Relaxed crystal structures

Sr16Cu8O23 (P-1), relaxed in r2SCAN+U:
{"group": "P-1", "cell": {"a": 6.855, "b": 10.116, "c": 11.225, "alpha": 106.46, "beta": 98.05, "gamma": 106.12}, "sites": [["Sr", "2i", 0.0304, 0.741, 0.3745], ["Sr", "2i", 0.0922, 0.3862, 0.3776], ["Sr", "2i", 0.1549, 0.863, 0.1252], ["Sr", "2i", 0.2056, 0.5095, 0.1283], ["Sr", "2i", 0.2824, 0.9918, 0.8741], ["Sr", "2i", 0.3409, 0.6419, 0.8713], ["Sr", "2i", 0.4057, 0.1138, 0.6258], ["Sr", "2i", 0.4652, 0.7615, 0.6227], ["Cu", "2i", 0.0672, 0.0658, 0.3766], ["Cu", "2i", 0.1869, 0.1861, 0.1256], ["Cu", "2i", 0.3223, 0.321, 0.8793], ["Cu", "2i", 0.4397, 0.4383, 0.6274], ["O", "1a", 0, 0, 0], ["O", "2i", 0.0478, 0.7373, 0.874], ["O", "2i", 0.1049, 0.4034, 0.8848], ["O", "2i", 0.1149, 0.1154, 0.7452], ["O", "2i", 0.1686, 0.8555, 0.622], ["O", "2i", 0.2054, 0.5158, 0.6256], ["O", "2i", 0.2541, 0.2521, 0.5024], ["O", "2i", 0.3023, 0.9859, 0.3756], ["O", "2i", 0.3253, 0.6392, 0.3726], ["O", "2i", 0.3734, 0.374, 0.2479], ["O", "2i", 0.4188, 0.1064, 0.1256], ["O", "2i", 0.4449, 0.7459, 0.1152]]}

Cu2TaNb3O11 (C2/c), relaxed in r2SCAN+U:
{"group": "C2/c", "cell": {"a": 11.047, "b": 6.122, "c": 12.939, "beta": 106.75}, "sites": [["Cu", "4a", 0, 0, 0], ["Cu", "4b", 0, 0.5, 0], ["Ta", "4c", 0.25, 0.25, 0], ["Nb", "4e", 0, 0.6142, 0.25], ["Nb", "8f", 0.1779, 0.067, 0.2515], ["O", "4e", 0, 0.9736, 0.25], ["O", "8f", 0.0831, 0.3654, 0.9088], ["O", "8f", 0.1148, 0.3563, 0.2475], ["O", "8f", 0.1581, 0.2629, 0.7237], ["O", "8f", 0.1609, 0.0829, 0.0893], ["O", "8f", 0.2345, 0.0035, 0.9011]]}

Cu2TaNb3O11 (C2/c), relaxed in r2SCAN+U:
{"group": "C2/c", "cell": {"a": 10.604, "b": 6.386, "c": 12.906, "beta": 105.63}, "sites": [["Cu", "4a", 0, 0, 0], ["Cu", "4b", 0, 0.5, 0], ["Ta", "4c", 0.25, 0.25, 0], ["Nb", "4e", 0, 0.5876, 0.25], ["Nb", "8f", 0.1842, 0.0593, 0.2541], ["O", "4e", 0, 1.0262, 0.25], ["O", "8f", 0.0799, 0.3587, 0.9069], ["O", "8f", 0.1292, 0.3701, 0.2531], ["O", "8f", 0.1542, 0.2554, 0.7236], ["O", "8f", 0.1586, 0.0923, 0.0916], ["O", "8f", 0.2376, 0.009, 0.903]]}

Cu2TaNb3O11 (P-1), relaxed in r2SCAN+U:
{"group": "P-1", "cell": {"a": 6.366, "b": 6.142, "c": 12.966, "alpha": 90.15, "beta": 104.58, "gamma": 60.22}, "sites": [["Cu", "1c", 0, 0.5, 0], ["Cu", "1b", 0, 0, 0.5], ["Cu", "1f", 0.5, 0, 0.5], ["Cu", "1e", 0.5, 0.5, 0], ["Ta", "1d", 0.5, 0, 0], ["Ta", "1h", 0.5, 0.5, 0.5], ["Nb", "2i", 0.0092, 0.6235, 0.2532], ["Nb", "2i", 0.362, 0.8979, 0.2455], ["Nb", "2i", 0.6596, 0.2542, 0.2511], ["O", "2i", 0.0072, 0.9845, 0.248], ["O", "2i", 0.1604, 0.2737, 0.9101], ["O", "2i", 0.8224, 0.4364, 0.5972], ["O", "2i", 0.2273, 0.2501, 0.2461], ["O", "2i", 0.7726, 0.4871, 0.2538], ["O", "2i", 0.3109, 0.0892, 0.7231], ["O", "2i", 0.6722, 0.4165, 0.7754], ["O", "2i", 0.3478, 0.9202, 0.0971], ["O", "2i", 0.6857, 0.2513, 0.4087], ["O", "2i", 0.4639, 0.7552, 0.9055], ["O", "2i", 0.5245, 0.2258, 0.5928]]}

Sm4Cu3MoO12 (P21/m), relaxed in r2SCAN+U:
{"group": "P2_1/m", "cell": {"a": 7.508, "b": 11.235, "c": 6.454, "beta": 90.06}, "sites": [["Sm", "4f", 0.8691, 0.0169, 0.739], ["Sm", "4f", 0.3804, 1.024, 0.7503], ["Mo", "2e", 0.8731, 0.25, 0.103], ["Cu", "2e", 0.3798, 0.25, 0.0669], ["Cu", "2e", 0.1587, 0.25, 0.5598], ["Cu", "2e", 0.5908, 0.25, 0.5504], ["O", "2e", 0.8734, 0.25, 0.8213], ["O", "2e", 0.0814, 0.25, 0.2442], ["O", "2e", 0.661, 0.25, 0.2351], ["O", "2e", 0.3793, 0.25, 0.7475], ["O", "4f", 0.8749, 0.0791, 0.0959], ["O", "4f", 0.3746, 0.0844, 0.0994], ["O", "4f", 0.1251, 0.0865, 0.5707], ["O", "4f", 0.6252, 0.0875, 0.5641]]}

Cu2Ta3NbO11 (C2/c), relaxed in r2SCAN+U:
{"group": "C2/c", "cell": {"a": 10.694, "b": 6.293, "c": 12.927, "beta": 105.78}, "sites": [["Cu", "4a", 0, 0, 0], ["Cu", "4b", 0, 0.5, 0], ["Ta", "4c", 0.25, 0.25, 0], ["Nb", "4e", 0, 0.5946, 0.25], ["Ta", "8f", 0.183, 0.057, 0.2529], ["O", "4e", 0, 0.0083, 0.25], ["O", "8f", 0.0802, 0.3591, 0.9069], ["O", "8f", 0.1271, 0.3664, 0.2522], ["O", "8f", 0.156, 0.259, 0.7229], ["O", "8f", 0.1596, 0.0888, 0.0918], ["O", "8f", 0.2372, 0.0079, 0.903]]}

Cu2Ta2Nb2O11 (C2/c), relaxed in r2SCAN+U:
{"group": "C2/c", "cell": {"a": 11.075, "b": 6.106, "c": 12.942, "beta": 106.91}, "sites": [["Cu", "4a", 0, 0, 0], ["Cu", "4b", 0, 0.5, 0], ["Ta", "4c", 0.25, 0.25, 0], ["Ta", "4e", 0, 0.6157, 0.25], ["Nb", "8f", 0.1778, 0.0682, 0.2514], ["O", "4e", 0, 0.9707, 0.25], ["O", "8f", 0.0833, 0.3665, 0.9086], ["O", "8f", 0.1135, 0.3564, 0.2468], ["O", "8f", 0.1584, 0.2628, 0.7238], ["O", "8f", 0.161, 0.083, 0.0892], ["O", "8f", 0.234, 0.0028, 0.901]]}

Cu2Ta3NbO11 (Cc), relaxed in r2SCAN+U:
{"group": "Cc", "cell": {"a": 10.985, "b": 6.131, "c": 12.955, "beta": 106.65}, "sites": [["Cu", "4a", 0, -0.0037, 0], ["Cu", "4a", -0.0028, 0.4992, -0.0023], ["Ta", "4a", 0.2474, 0.2535, 0.0016], ["Ta", "4a", -0.0001, 0.6124, 0.2482], ["Nb", "4a", 0.1805, 0.0649, 0.2536], ["Ta", "4a", 0.822, 0.0661, 0.25], ["O", "4a", -0.0002, 0.9758, 0.2497], ["O", "4a", 0.0821, 0.3653, 0.9069], ["O", "4a", 0.9169, 0.3636, 0.5908], ["O", "4a", 0.1175, 0.3592, 0.2478], ["O", "4a", 0.884, 0.3597, 0.2516], ["O", "4a", 0.1587, 0.2619, 0.7226], ["O", "4a", 0.8424, 0.261, 0.7762], ["O", "4a", 0.1603, 0.0838, 0.089], ["O", "4a", 0.8387, 0.0845, 0.409], ["O", "4a", 0.2353, 0.0041, 0.9013], ["O", "4a", 0.7659, 0.0027, 0.5983]]}

Cu2Ta3NbO11 (Cc), relaxed in r2SCAN:
{"group": "Cc", "cell": {"a": 10.992, "b": 6.142, "c": 12.879, "beta": 105.43}, "sites": [["Cu", "4a", 0.25, 0.2508, 0.5], ["Cu", "4a", 0.0067, 0.5031, 0.0019], ["Ta", "4a", 0.2581, 0.2467, 0.9997], ["Ta", "4a", 0.0041, 0.6308, 0.2533], ["Nb", "4a", 0.1791, 0.0829, 0.2447], ["Ta", "4a", 0.8272, 0.0826, 0.2524], ["O", "4a", 0.003, 0.9893, 0.2506], ["O", "4a", 0.0844, 0.354, 0.9108], ["O", "4a", 0.9251, 0.3518, 0.5916], ["O", "4a", 0.1175, 0.3732, 0.2474], ["O", "4a", 0.8877, 0.3752, 0.2522], ["O", "4a", 0.1628, 0.2476, 0.7251], ["O", "4a", 0.8437, 0.2453, 0.7768], ["O", "4a", 0.1734, 0.0974, 0.0974], ["O", "4a", 0.8342, 0.0975, 0.4028], ["O", "4a", 0.236, 0.9849, 0.9077], ["O", "4a", 0.7697, 0.9864, 0.5935]]}

Cu2Ta3NbO11 (P21), relaxed in r2SCAN+U:
{"group": "P2_1", "cell": {"a": 6.254, "b": 12.452, "c": 6.124, "beta": 118.45}, "sites": [["Cu", "2a", 0.8073, 0.25, 0.1852], ["Cu", "2a", 0.8065, 0.2527, 0.6239], ["Ta", "2a", 0.3385, 0.2537, 0.6692], ["Ta", "2a", -0.0021, 0.0028, 0.3651], ["Nb", "2a", 0.3571, 0.0053, 0.9958], ["Ta", "2a", 0.6467, 0.999, 0.6454], ["O", "2a", -0.0027, 0.0001, 0.7254], ["O", "2a", 0.224, 0.9987, 0.2183], ["O", "2a", 0.7571, 0.004, 0.9957], ["O", "2a", 0.3323, 0.9741, 0.6543], ["O", "2a", 0.6618, 0.0288, 0.3259], ["O", "2a", 0.0597, 0.1598, 0.4139], ["O", "2a", 0.3551, 0.1525, 0.9263], ["O", "2a", 0.5707, 0.1581, 0.626], ["O", "2a", 0.9391, 0.8434, 0.3506], ["O", "2a", 0.6365, 0.8489, 0.5675], ["O", "2a", 0.4284, 0.8415, 0.0535]]}
